Relaxed point defects in PoGeO4 (I41/amd)

Each is one defect in a periodic cell, named by the atoms that it adds and removes. Nearby atoms may have rearranged, and its site needn't be the most stable one. Unless it was free, the lattice is the bulk crystal's, which may come from another functional.

Ga in place of one Ge atom (GaGe7O32Po8, charge -1), loosely relaxed in r2SCAN:
48
Lattice="0 7.0424 -6.4405 7.0424 0 -6.4405 -7.0424 0 -6.4405" pbc="T T T"
O -1.285 5.306 -16.52
O 1.304 5.357 -16.52
Ge 0.01 5.311 -15.319
O -3.489 6.579 -14.894
O 3.555 6.58 -14.893
O -0.006 4.015 -14.128
O 0.028 6.583 -14.099
Po 0.01 1.765 -13.651
Ge -3.512 5.292 -13.688
Ge 3.531 5.291 -13.69
O -4.796 5.277 -12.479
O -2.225 5.304 -12.483
O 2.247 5.28 -12.481
O 4.817 5.305 -12.483
Po 0.012 5.24 -12.095
O -0.032 0.46 -11.759
O 0.039 3.063 -11.76
O -3.453 3.066 -10.86
O 3.491 3.068 -10.86
Ga 0.008 1.762 -10.47
Po -3.512 5.289 -10.469
Po 3.528 5.288 -10.468
O -1.286 5.22 -10.08
O 1.305 5.254 -10.08
O -1.293 1.736 -9.179
O 1.308 1.783 -9.179
Ge 0.009 5.255 -8.88
Po -3.467 1.765 -8.838
Po 3.48 1.77 -8.845
O -3.538 4.006 -8.456
O 3.508 4.007 -8.455
O -0.016 3.981 -7.662
O 0.033 6.549 -7.686
Po 0.005 1.767 -7.287
O -4.814 1.734 -6.836
O 2.262 1.747 -6.814
O -2.248 1.801 -6.811
O 4.83 1.799 -6.838
Po 0.006 5.334 -5.659
Ge -3.541 1.771 -5.617
Ge 3.555 1.771 -5.619
O -0.009 0.452 -5.215
O 0.032 3.071 -5.216
O -3.569 0.475 -4.418
O 3.557 0.476 -4.419
Ge 0.009 1.763 -4.029
O -1.3 1.753 -2.84
O 1.318 1.777 -2.841

Ga in place of one Ge atom (GaGe7O32Po8, charge +1), loosely relaxed in r2SCAN:
48
Lattice="0 7.0424 -6.4405 7.0424 0 -6.4405 -7.0424 0 -6.4405" pbc="T T T"
O 1.272 5.359 -16.548
Ge -0.018 5.371 -15.351
O -3.544 6.524 -14.907
O 3.511 6.534 -14.902
O 0.011 4.074 -14.131
O 0.061 6.615 -14.093
Po -0.001 1.939 -13.821
Ge -3.551 5.237 -13.687
Ge 3.503 5.232 -13.702
O -4.851 5.218 -12.489
O 2.218 5.221 -12.483
O -2.245 5.271 -12.493
O 4.794 5.256 -12.483
Po 0.016 5.292 -12.085
O 0.047 3.153 -11.824
O -0.747 0.564 -10.907
O -3.41 3.004 -10.857
O 3.533 3.002 -10.895
Ga 0.254 2.085 -10.456
Po 3.513 5.236 -10.47
Po -3.512 5.271 -10.468
O 5.728 5.054 -10.064
O -1.293 5.318 -10.059
O 1.26 5.268 -10.059
O -1.259 1.26 -9.597
O -5.699 1.913 -9.254
O 1.39 1.892 -9.131
Po -3.536 1.696 -8.875
Po 3.535 1.757 -8.864
Ge -0.016 5.392 -8.832
O -3.53 3.943 -8.469
O 3.495 3.949 -8.46
O -0.063 4.088 -7.618
O 0.017 6.694 -7.627
Po 0.161 1.721 -7.186
O -4.767 1.688 -6.863
O -2.142 1.744 -6.895
O 4.863 1.755 -6.874
O 2.303 1.72 -6.816
Ge -3.442 1.722 -5.683
Po -0.036 5.227 -5.664
Ge 3.623 1.712 -5.616
O 0.117 3.132 -5.294
O 0.091 0.585 -5.249
O -3.507 0.445 -4.453
O 3.373 0.429 -4.426
Ge 0.079 1.87 -4.05
O -1.197 1.861 -2.84
